Relaxed structures from a DFT study of interstitial H near the interface of amorphous HfO2 on amorphous InGaZn4O7

They can include metastable forms and reference structures, such as a clean host or a free molecule. Learned potentials proposed many of the starting structures, and made any amorphous part.

A periodic cell (Ga11HHf40In11O157Zn44, charge +1), relaxed in r2SCAN:
264
Lattice="11 0 0 0 11 0 0 0 26.5684" pbc="T T T"
O 4.393 8.639 0.083
O 10.925 7.124 0.53
O 2.939 6.503 0.642
In 1.445 2.539 0.85
O 9.702 9.518 0.843
O 6.777 9.016 0.881
Zn 7.273 7.141 1.085
Zn 0.145 10.801 1.053
O 6.147 5.561 1.319
Zn 2.84 8.418 1.328
Zn 5.86 1.844 1.437
O 5.141 0.027 1.488
O 1.301 4.508 1.483
In 7.993 10.568 1.549
O 1.836 9.986 1.55
Zn 4.376 6 1.927
O 10.824 1.608 2.022
Zn 10.061 7.92 2.096
Zn 3.306 0.109 2.152
O 7.761 1.497 2.291
Zn 5.546 9.248 2.448
O 2.583 1.9 2.514
O 5.331 3.284 2.609
O 8.854 4.168 2.691
Zn 6.876 4.387 2.714
Ga 9.266 2.405 2.76
O 8.359 7.286 2.793
O 4.282 7.865 2.751
Zn 1.449 5.222 3.226
O 0.069 6.546 3.592
O 7.059 10.02 3.555
Zn 0.942 1.899 3.726
O 3.413 5.532 3.667
In 3.689 3.256 3.786
O 10.216 9.265 3.832
O 4.006 10.572 3.972
In 8.983 5.745 4.131
Zn 5.784 0.282 4.374
Ga 3.745 7.245 4.421
Zn 8.158 8.71 4.431
O 9.928 1.926 4.508
O 1.677 3.6 4.483
Ga 0.418 8.07 4.537
O 7.027 4.889 4.65
O 2.218 8.39 4.63
Zn 10.109 10.996 4.713
O 1.268 0.351 5.103
O 4.962 2.075 5.076
Ga 2.753 10.111 5.174
Zn 6.293 3.379 5.518
O 8.188 7.234 5.681
O 4.996 7.439 5.72
O 9.95 4.99 5.876
Zn 0.943 4.686 5.98
Zn 9.492 3.086 6.107
Zn 6.443 6.161 6.086
O 8.948 10.412 6.14
O 6.057 10.855 6.345
O 0.005 7.901 6.37
H 0.833 7.393 6.607
Ga 1.168 1.399 6.66
O 7.728 2.432 6.746
Zn 4.622 1.197 6.786
O 1.972 6.085 6.8
Zn 5.361 9.027 6.787
Ga 7.701 0.511 6.943
O 5.289 4.585 6.93
O 3.449 9.795 6.859
O 0.36 3.002 6.963
In 9.35 6.564 7.335
Zn 10.222 9.601 7.439
O 2.806 1.271 7.474
Zn 3.627 5.343 7.517
O 0.149 0.297 7.739
O 7.627 5.486 8.025
In 6.549 3.633 8.44
O 6.333 8.316 8.37
O 5.25 1.975 8.495
Ga 2.63 10.422 8.457
Zn 1.644 7.098 8.562
O 7.704 0.236 8.749
Zn 0.688 3.923 8.73
O 10.823 5.722 8.706
O 9.421 8.367 8.722
O 1.374 9.037 8.776
O 2.627 4.138 8.991
O 3.54 6.841 9.083
Zn 3.329 2.329 9.207
Ga 0.246 0.969 9.46
Zn 4.661 8.36 9.532
Zn 5.752 0.514 9.638
O 4.178 10.229 9.602
In 6.74 6.439 9.65
O 10.725 2.65 9.832
In 7.729 9.32 9.798
O 2.027 0.69 9.861
O 5.433 4.825 10.093
Zn 8.293 1.325 10.427
O 7.416 3.084 10.412
In 10.983 9.032 10.411
O 10.073 10.938 10.388
Ga 10.329 5.953 10.474
In 3.425 5.368 10.598
O 0.726 7.115 10.841
O 8.487 6.13 10.867
O 6.104 7.984 10.905
O 4.094 2.071 11.034
O 6.931 10.954 11.107
Zn 5.654 3.242 11.419
O 9.011 8.852 11.489
In 3.323 10.959 11.534
Zn 8.457 4.263 11.624
O 10.465 4.588 11.714
Zn 10.787 2.643 11.797
O 1.577 9.732 11.91
O 2.298 4.539 12.159
O 3.766 6.828 12.182
Zn 2.123 7.896 12.159
O 9.098 1.616 12.312
Zn 9.371 10.646 12.276
Zn 2.776 2.613 12.435
Zn 8.318 7.39 12.559
Ga 5.188 7.937 12.642
O 4.713 9.722 12.574
O 1.028 1.792 12.972
Zn 6.371 10.777 12.959
Zn 0.599 5.398 13.125
O 5.155 3.984 13.174
O 3.735 0.927 13.448
O 6.589 7.009 13.436
O 8.191 4.103 13.542
Zn 3.512 5.084 13.675
O 1.378 7.106 13.744
Zn 1.029 10.852 13.705
O 6.551 1.616 13.775
Ga 8.285 2.275 13.89
O 9.567 6.648 13.873
O 10.206 9.961 13.872
Zn 6.494 5.073 13.973
Zn 10.746 8.112 14.345
O 7.189 9.578 14.27
O 2.963 3.168 14.434
O 10.924 4.235 14.632
Zn 4.078 10.253 14.607
Hf 4.819 2.227 14.703
O 4.542 8.199 14.708
O 2.184 9.705 14.852
Hf 1.137 2.667 15
O 9.336 1.513 15.194
Hf 9.276 5.244 15.338
Hf 2.579 7.706 15.406
Hf 8.755 10.309 15.391
O 3.094 5.747 15.453
Hf 6.528 7.83 15.55
O 0.995 0.831 15.602
O 7.267 5.875 15.618
O 4.761 0.667 16.018
O 5.103 3.759 16.047
O 0.658 7.896 16.148
O 8.481 8.327 16.118
O 8.19 3.73 16.206
O 7.532 0.455 16.535
O 10.277 9.964 16.62
O 1.813 3.307 16.816
Hf 1.332 10.265 16.878
O 5.383 6.57 17.01
O 5.888 9.098 17.019
Hf 3.372 4.626 17.142
O 9.811 6.001 17.111
Hf 8.726 2.058 17.234
O 2.919 8.774 17.157
Hf 6.601 4.709 17.378
Hf 10.13 7.999 17.484
Hf 5.844 0.065 17.67
O 1.951 0.693 18.088
O 10.234 3.497 18.072
Hf 4.469 7.919 18.187
O 10.163 1.008 18.283
O 7.245 2.877 18.336
O 2.965 6.234 18.313
Hf 0.9 2.296 18.516
O 4.884 4.276 18.503
O 0.381 9.353 18.639
O 7.684 5.826 18.736
O 8.766 8.665 18.913
O 7.495 0.307 18.997
O 4.719 9.879 18.967
O 5.082 1.496 19.202
O 2.311 3.807 19.207
Hf 9.568 5.11 19.181
O 0.238 6.795 19.272
Hf 9.345 10.608 19.568
O 5.622 7.407 19.824
Hf 4.179 3.236 20.091
Hf 1.822 5.675 20.078
Hf 7.201 2.001 20.323
Hf 7.653 7.675 20.272
O 8.638 3.647 20.389
Hf 1.081 8.799 20.394
O 0.622 2.005 20.516
O 2.739 7.572 20.604
O 2.389 10.331 20.572
Hf 4.35 10.981 20.554
O 10.939 4.667 20.743
O 8.977 1.13 20.843
O 8.97 6.402 20.936
O 10.868 10.359 21.042
O 5.886 3.427 21.108
O 3.329 1.68 21.189
O 3.554 5.002 21.189
O 8.333 9.522 21.275
O 6.156 0.525 21.426
Hf 10.004 2.752 21.57
Hf 4.677 7.376 21.661
Hf 1.576 0.74 21.845
O 4.707 9.441 21.874
O 6.703 7.972 22.139
O 10.944 7.994 22.054
O 1.39 5.95 22.308
Hf 10.203 5.9 22.468
O 7.838 2.54 22.663
O 5.717 5.888 22.655
Hf 6.598 10.024 22.685
Hf 9.875 9.884 22.834
O 10.825 1.154 22.949
O 1.706 3.251 22.941
Hf 6.523 4.075 22.972
O 1.627 9.731 22.998
Hf 2.928 4.676 23.132
O 10.285 3.948 23.212
O 8.258 5.49 23.44
O 3.551 7.316 23.356
Hf 1.518 7.718 23.463
O 8.267 10.89 23.547
O 4.601 3.491 23.629
O 2.348 1.012 23.787
O 8.823 8.27 23.763
Hf 7.096 7.083 24.084
O 5.701 0.622 24.239
Hf 0.516 2.48 24.489
O 10.938 6.723 24.469
O 6.056 8.909 24.478
Hf 7.746 1.519 24.632
O 10.762 9.688 24.722
O 2.439 5.693 24.846
Hf 4.042 1.903 24.859
Zn 9.117 4.152 24.902
O 7.159 3.582 24.97
Hf 1.82 10.447 24.991
O 9.529 2.106 25.108
O 5.589 6.128 25.258
O 2.116 8.425 25.294
Hf 3.903 7.171 25.442
O 2.367 2.934 25.586
Hf 9.828 8.111 25.615
O 3.637 0.041 25.766
O 10.961 4.116 25.757
O 8.164 7.022 25.909
Hf 5.553 10.217 26.023
O 0.803 0.889 26.059
O 7.276 0.416 26.298
Zn 5.894 4.416 26.258
O 5.068 2.64 26.395
Hf 1.074 5.654 26.394

A periodic cell (Ga11HHf40In11O157Zn44, charge -1), relaxed in r2SCAN:
264
Lattice="11 0 0 0 11 0 0 0 26.5684" pbc="T T T"
O 4.387 8.636 0.062
O 2.928 6.496 0.619
O 10.896 7.136 0.589
In 1.418 2.586 0.838
O 6.752 8.995 0.887
O 9.687 9.519 0.867
Zn 7.288 7.133 1.096
Zn 0.108 10.824 1.06
O 1.892 10.025 1.193
O 6.167 5.543 1.288
O 5.15 0.025 1.433
Zn 5.92 1.822 1.388
Zn 2.85 8.397 1.372
O 1.25 4.544 1.469
In 7.97 10.53 1.578
Zn 4.396 5.987 1.885
Zn 3.299 0.118 2.045
O 10.84 1.603 2.006
O 7.794 1.481 2.245
Zn 10.109 7.994 2.245
O 2.595 1.887 2.435
Zn 5.465 9.271 2.452
O 5.409 3.216 2.584
O 8.877 4.153 2.679
Zn 6.897 4.387 2.706
O 4.258 7.824 2.75
Ga 9.281 2.389 2.762
O 8.335 7.276 2.799
Zn 1.496 5.26 3.217
O 3.472 5.423 3.511
O 7.019 10.04 3.535
Zn 0.964 1.811 3.72
In 3.704 3.252 3.694
O 0.1 6.522 3.706
O 10.528 9.262 3.765
O 4.005 10.577 3.883
In 9.038 5.723 4.133
Zn 5.758 0.325 4.361
O 1.669 3.541 4.385
Zn 7.504 8.373 4.383
O 9.911 1.836 4.476
Ga 3.914 7.168 4.508
O 7.025 4.929 4.614
O 2.288 8.344 4.596
Zn 10.006 10.87 4.613
Ga 0.476 8.008 4.766
O 1.353 0.332 5.077
O 4.947 2.118 5.051
Ga 2.794 10.05 5.126
O 5.668 7.81 5.239
Zn 6.282 3.431 5.491
O 8.339 7.186 5.664
Zn 0.875 4.538 5.848
O 9.925 4.884 5.865
H 3.745 6.46 5.914
Zn 9.498 2.989 6.091
Zn 6.542 6.188 6.141
O 8.979 10.572 6.189
O 6.053 10.954 6.335
Ga 1.196 1.3 6.65
O 0.07 7.975 6.562
Zn 5.452 9.083 6.713
Zn 4.647 1.304 6.788
O 7.704 2.489 6.756
O 3.473 9.677 6.834
O 0.346 2.871 6.943
O 5.349 4.602 6.918
Ga 7.688 0.588 6.962
O 1.818 5.688 6.977
In 9.487 6.56 7.312
Zn 10.17 9.576 7.345
O 2.851 1.208 7.471
Zn 3.617 5.244 7.471
O 0.328 0.135 7.794
Zn 1.723 7.386 7.836
O 7.628 5.559 7.99
O 6.354 8.365 8.325
In 6.585 3.679 8.436
Ga 2.667 10.43 8.438
O 5.261 2.032 8.516
Zn 0.735 3.985 8.624
O 7.703 0.29 8.768
O 10.62 5.578 8.781
O 9.423 8.417 8.769
O 3.56 6.846 8.9
O 1.587 8.971 8.926
O 2.662 4.072 9.037
Zn 3.337 2.295 9.255
Zn 4.625 8.364 9.401
Ga 0.301 0.956 9.46
Zn 5.752 0.551 9.64
In 6.739 6.474 9.621
O 4.224 10.252 9.588
O 10.793 2.646 9.794
In 7.717 9.356 9.796
O 2.083 0.712 9.891
O 5.414 4.878 10.097
In 10.968 8.974 10.314
Zn 8.291 1.348 10.438
O 7.41 3.112 10.417
O 10.133 10.921 10.396
In 3.36 5.469 10.49
Ga 10.261 5.93 10.509
O 6.064 8.021 10.843
O 8.414 6.134 10.927
O 4.13 2.057 11.085
O 0.522 7.129 11.095
O 6.92 10.99 11.114
Zn 5.621 3.318 11.389
O 8.948 8.892 11.508
In 3.345 10.952 11.535
Zn 10.804 2.647 11.744
Zn 8.42 4.268 11.653
O 10.415 4.563 11.759
O 1.587 9.776 11.956
O 2.301 4.586 12.122
O 3.728 6.875 12.134
Zn 2.07 7.928 12.169
O 9.109 1.62 12.305
Zn 9.432 10.646 12.252
Zn 2.767 2.653 12.4
Ga 5.187 7.945 12.544
Zn 8.307 7.413 12.561
O 4.723 9.725 12.605
O 1.029 1.828 12.973
Zn 6.386 10.78 12.954
Zn 0.601 5.433 13.08
O 5.157 4.001 13.185
O 6.545 7.037 13.427
O 3.719 0.919 13.486
O 8.184 4.111 13.582
Zn 3.504 5.116 13.635
Zn 1.059 10.863 13.689
O 6.554 1.615 13.793
O 1.393 7.116 13.792
Ga 8.286 2.277 13.872
O 9.537 6.684 13.903
O 10.211 9.981 13.889
Zn 6.485 5.095 13.98
Zn 10.755 8.129 14.329
O 7.164 9.589 14.297
O 2.963 3.195 14.411
Zn 4.081 10.254 14.62
Hf 4.812 2.23 14.688
O 10.941 4.277 14.65
O 4.515 8.223 14.774
O 2.179 9.723 14.898
Hf 1.138 2.689 14.981
O 9.325 1.536 15.198
Hf 9.281 5.26 15.339
O 3.113 5.755 15.446
Hf 2.579 7.713 15.433
Hf 8.745 10.329 15.381
Hf 6.504 7.85 15.539
O 0.984 0.859 15.609
O 7.259 5.898 15.617
O 4.768 0.691 16.039
O 5.106 3.763 16.054
O 8.466 8.353 16.128
O 8.196 3.765 16.244
O 0.644 7.942 16.168
O 7.531 0.471 16.543
O 10.25 10.001 16.631
O 1.833 3.308 16.813
Hf 1.31 10.276 16.871
O 5.379 6.569 17.027
O 5.884 9.104 17.035
Hf 3.387 4.625 17.125
O 9.811 6.026 17.125
Hf 8.727 2.07 17.236
O 2.892 8.776 17.207
Hf 6.598 4.721 17.381
Hf 10.096 8.032 17.471
Hf 5.846 0.073 17.678
O 1.952 0.689 18.094
O 10.251 3.514 18.071
Hf 4.464 7.927 18.196
O 10.16 1.03 18.294
O 7.241 2.874 18.344
O 2.963 6.223 18.311
Hf 0.909 2.297 18.514
O 4.884 4.274 18.511
O 7.683 5.828 18.749
O 0.327 9.392 18.657
O 8.745 8.672 18.917
O 7.501 0.305 19.006
O 4.719 9.883 18.978
O 5.074 1.493 19.21
O 2.314 3.795 19.218
Hf 9.57 5.112 19.182
O 0.271 6.837 19.311
Hf 9.361 10.607 19.576
O 5.623 7.412 19.829
Hf 4.179 3.225 20.092
Hf 1.837 5.671 20.078
Hf 7.21 1.999 20.328
Hf 7.654 7.674 20.279
O 8.651 3.65 20.384
Hf 1.064 8.773 20.382
O 0.638 1.988 20.517
O 2.751 7.569 20.602
O 2.39 10.304 20.603
Hf 4.348 10.973 20.568
O 10.951 4.668 20.729
O 8.99 1.135 20.84
O 8.983 6.404 20.933
O 5.89 3.428 21.102
O 10.875 10.345 21.063
O 3.333 1.666 21.213
O 3.555 4.996 21.196
O 8.346 9.522 21.282
O 6.163 0.52 21.419
Hf 10.026 2.751 21.561
Hf 4.682 7.379 21.667
Hf 1.575 0.717 21.874
O 4.72 9.441 21.886
O 6.714 7.971 22.138
O 10.947 7.987 22.066
O 1.392 5.945 22.312
Hf 10.207 5.903 22.473
O 7.834 2.539 22.649
O 5.725 5.889 22.641
Hf 6.623 10.027 22.682
O 10.815 1.16 22.942
O 1.708 3.229 22.925
Hf 9.904 9.872 22.871
Hf 6.528 4.075 22.966
Hf 2.917 4.661 23.135
O 1.589 9.734 23.058
O 10.291 3.953 23.198
O 8.266 5.494 23.431
O 3.556 7.331 23.359
Hf 1.522 7.716 23.476
O 8.289 10.896 23.542
O 4.607 3.489 23.611
O 2.309 0.994 23.828
O 8.834 8.273 23.781
Hf 7.107 7.084 24.089
O 5.727 0.615 24.211
Hf 0.527 2.461 24.49
O 10.935 6.729 24.495
O 6.081 8.905 24.466
Hf 7.746 1.513 24.63
Hf 4.042 1.898 24.841
O 2.428 5.689 24.83
O 10.743 9.703 24.781
Zn 9.134 4.147 24.896
O 7.174 3.587 24.956
O 9.53 2.114 25.096
Hf 1.822 10.429 25.102
O 5.588 6.12 25.239
O 2.093 8.385 25.309
Hf 3.897 7.159 25.444
O 2.391 2.939 25.574
O 3.677 0.043 25.731
O 10.981 4.117 25.74
Hf 9.822 8.119 25.672
O 8.161 7.013 25.91
Hf 5.571 10.203 26.012
O 0.781 0.931 26.054
Zn 5.908 4.407 26.249
O 7.297 0.393 26.285
O 5.096 2.623 26.354
Hf 1.054 5.694 26.395

A periodic cell (Ga11HHf40In11O157Zn44, charge -1), relaxed in r2SCAN:
264
Lattice="11 0 0 0 11 0 0 0 26.5684" pbc="T T T"
O 4.371 8.605 0.12
O 10.927 7.107 0.543
O 2.94 6.461 0.648
In 1.447 2.521 0.843
O 9.699 9.485 0.844
O 6.731 8.948 0.949
Zn 7.31 7.087 1.112
Zn 0.137 10.771 1.073
O 6.159 5.509 1.303
O 1.875 9.974 1.423
Zn 5.899 1.788 1.453
O 1.265 4.486 1.461
Zn 2.864 8.363 1.464
O 5.169 10.983 1.496
In 7.977 10.463 1.624
O 10.859 1.56 2.032
Zn 4.425 6.005 1.971
Zn 3.328 0.071 2.147
Zn 10.129 7.89 2.192
O 7.798 1.403 2.326
O 2.653 1.881 2.428
O 5.419 3.214 2.625
Zn 5.503 9.153 2.588
O 8.908 4.059 2.744
Zn 6.942 4.356 2.696
O 8.403 7.163 2.729
Ga 9.297 2.294 2.838
O 4.213 7.776 2.863
Zn 1.458 5.223 3.195
O 3.462 5.414 3.597
O 7.035 9.952 3.608
Zn 0.993 1.882 3.698
In 3.713 3.223 3.74
O 0.124 6.548 3.669
O 10.174 9.137 3.831
O 4.075 10.469 3.944
In 9.042 5.724 4.124
Zn 5.797 0.273 4.394
O 1.682 3.595 4.386
O 9.997 1.778 4.561
O 7.071 4.889 4.617
Ga 3.594 7.039 4.62
O 2.196 8.386 4.592
Zn 8.219 8.812 4.631
Ga 0.384 8.04 4.792
Zn 10.272 10.85 4.882
O 1.708 0.648 5.062
O 4.999 2.069 5.058
Ga 2.777 10.078 5.153
Zn 6.364 3.364 5.464
O 8.255 7.197 5.681
O 5.051 7.414 5.696
O 10.019 4.933 5.848
H 0.406 9.891 5.811
Zn 1.034 4.767 5.874
Zn 9.611 3.038 6.097
Zn 6.511 6.165 6.052
O 8.821 10.312 6.119
O 2.466 6.089 6.225
O 6.001 10.876 6.398
O 0.127 7.666 6.589
Ga 1.272 1.444 6.661
O 7.789 2.421 6.722
Zn 5.367 9.011 6.731
Zn 4.682 1.323 6.805
Ga 7.701 0.501 6.934
O 0.533 3.088 6.925
O 5.381 4.523 6.889
O 3.346 9.574 6.884
In 9.457 6.548 7.329
Zn 10.424 9.556 7.293
O 2.895 1.211 7.537
Zn 3.732 5.296 7.487
Zn 1.984 7.645 7.52
O 0.078 0.468 7.694
O 7.649 5.529 8.014
O 6.364 8.364 8.345
In 6.635 3.657 8.403
O 5.274 2.05 8.535
Ga 2.679 10.495 8.473
Zn 0.664 3.921 8.721
O 9.459 8.46 8.704
O 1.397 9.161 8.727
O 7.7 0.312 8.756
O 10.668 5.568 8.768
O 3.471 6.944 8.844
O 2.631 4.184 8.904
Zn 3.335 2.386 9.23
Ga 0.239 0.98 9.449
Zn 4.651 8.382 9.432
Zn 5.759 0.549 9.629
In 6.741 6.478 9.619
O 4.196 10.268 9.614
In 7.763 9.374 9.741
O 10.698 2.654 9.848
O 2.025 0.768 9.892
O 5.343 4.928 10.046
In 10.956 8.976 10.283
Zn 8.271 1.375 10.438
O 7.38 3.147 10.423
O 10.101 10.917 10.385
In 3.292 5.548 10.452
Ga 10.289 5.938 10.492
O 8.434 6.148 10.901
O 6.042 8.011 10.856
O 4.073 2.122 11.057
O 0.56 7.144 11.052
O 6.921 10.988 11.1
Zn 5.573 3.384 11.351
In 3.316 0 11.538
O 8.945 8.879 11.48
Zn 8.416 4.293 11.649
Zn 10.763 2.656 11.792
O 10.413 4.586 11.765
O 1.573 9.797 11.927
O 2.282 4.617 12.082
O 3.704 6.903 12.117
Zn 2.053 7.963 12.184
Zn 9.41 10.638 12.237
O 9.081 1.617 12.309
Zn 2.731 2.689 12.393
Zn 8.294 7.417 12.547
Ga 5.168 7.963 12.559
O 4.704 9.751 12.596
Zn 6.378 10.787 12.939
O 1.012 1.837 12.982
Zn 0.582 5.45 13.092
O 5.14 4.024 13.168
O 6.538 7.043 13.422
O 3.698 0.947 13.469
O 8.171 4.117 13.574
Zn 3.487 5.138 13.611
Zn 1.036 10.874 13.689
O 6.532 1.621 13.791
O 1.376 7.127 13.788
Ga 8.262 2.284 13.873
O 9.527 6.687 13.894
O 10.196 9.985 13.877
Zn 6.471 5.102 13.978
Zn 10.735 8.136 14.338
O 7.156 9.596 14.286
O 2.942 3.222 14.392
O 10.927 4.281 14.649
Zn 4.07 10.271 14.606
Hf 4.794 2.246 14.677
O 4.508 8.224 14.742
O 2.171 9.732 14.883
Hf 1.129 2.701 14.991
O 9.308 1.538 15.192
Hf 9.266 5.268 15.339
O 3.101 5.766 15.435
Hf 2.573 7.724 15.429
Hf 8.733 10.335 15.376
Hf 6.496 7.855 15.534
O 0.973 0.864 15.605
O 7.248 5.902 15.615
O 4.753 0.699 16.024
O 5.092 3.773 16.04
O 8.456 8.357 16.121
O 8.185 3.766 16.236
O 0.637 7.949 16.164
O 7.521 0.471 16.544
O 10.24 10.004 16.625
O 1.833 3.316 16.813
Hf 1.299 10.281 16.869
O 5.364 6.572 17.021
O 5.866 9.108 17.02
Hf 3.38 4.643 17.123
O 9.802 6.031 17.12
Hf 8.719 2.073 17.232
O 2.89 8.783 17.196
Hf 6.591 4.717 17.38
Hf 10.088 8.034 17.472
Hf 5.832 0.078 17.672
O 1.935 0.698 18.087
O 10.242 3.517 18.061
Hf 4.457 7.926 18.199
O 10.144 1.032 18.298
O 7.227 2.863 18.335
O 2.959 6.232 18.317
Hf 0.896 2.304 18.521
O 4.874 4.27 18.504
O 7.673 5.81 18.74
O 0.321 9.389 18.651
O 8.736 8.662 18.919
O 7.483 0.29 19.009
O 4.715 9.882 18.974
O 5.071 1.489 19.21
O 2.301 3.799 19.225
Hf 9.557 5.111 19.186
O 0.261 6.831 19.308
Hf 9.347 10.602 19.573
O 5.62 7.417 19.835
Hf 4.172 3.226 20.092
Hf 1.82 5.666 20.094
Hf 7.195 1.985 20.329
Hf 7.646 7.688 20.304
O 8.641 3.632 20.374
Hf 1.058 8.772 20.382
O 0.618 1.988 20.518
O 2.737 7.564 20.617
O 2.379 10.31 20.573
Hf 4.34 10.967 20.567
O 10.935 4.665 20.733
O 8.973 1.117 20.848
O 8.963 6.397 20.942
O 5.881 3.413 21.11
O 10.863 10.339 21.058
O 3.32 1.665 21.194
O 3.556 4.992 21.197
O 8.333 9.51 21.283
O 6.147 0.514 21.434
Hf 10.001 2.739 21.572
Hf 4.673 7.365 21.676
Hf 1.568 0.713 21.858
O 4.692 9.437 21.895
O 10.944 7.978 22.056
O 6.69 7.98 22.163
O 1.389 5.928 22.311
Hf 10.196 5.896 22.486
O 5.732 5.87 22.633
O 7.841 2.532 22.657
Hf 6.574 10.034 22.728
O 10.82 1.146 22.946
O 1.708 3.227 22.939
Hf 9.872 9.858 22.854
Hf 6.528 4.055 22.981
O 1.625 9.715 23.018
Hf 2.928 4.653 23.143
O 10.285 3.94 23.2
O 8.258 5.475 23.447
O 3.556 7.287 23.366
Hf 1.524 7.702 23.465
O 4.606 3.467 23.63
O 8.27 10.883 23.554
O 2.34 0.982 23.801
O 8.824 8.255 23.772
Hf 7.091 7.071 24.1
O 5.721 0.587 24.233
Hf 0.526 2.451 24.494
O 10.935 6.713 24.468
O 6.054 8.885 24.508
Hf 7.74 1.484 24.676
O 10.762 9.669 24.737
O 2.435 5.666 24.844
Hf 4.053 1.87 24.866
Zn 9.126 4.125 24.899
O 7.169 3.558 24.974
Hf 1.828 10.416 25.034
O 9.532 2.087 25.102
O 5.579 6.096 25.245
O 2.116 8.388 25.292
Hf 3.891 7.144 25.477
O 2.388 2.909 25.578
O 10.974 4.097 25.731
Hf 9.826 8.101 25.656
O 3.658 0.013 25.76
O 8.159 7.008 25.906
O 0.797 0.879 26.053
Hf 5.555 10.167 26.091
O 7.305 0.35 26.319
Zn 5.894 4.381 26.267
O 5.107 2.582 26.385
Hf 1.075 5.645 26.4
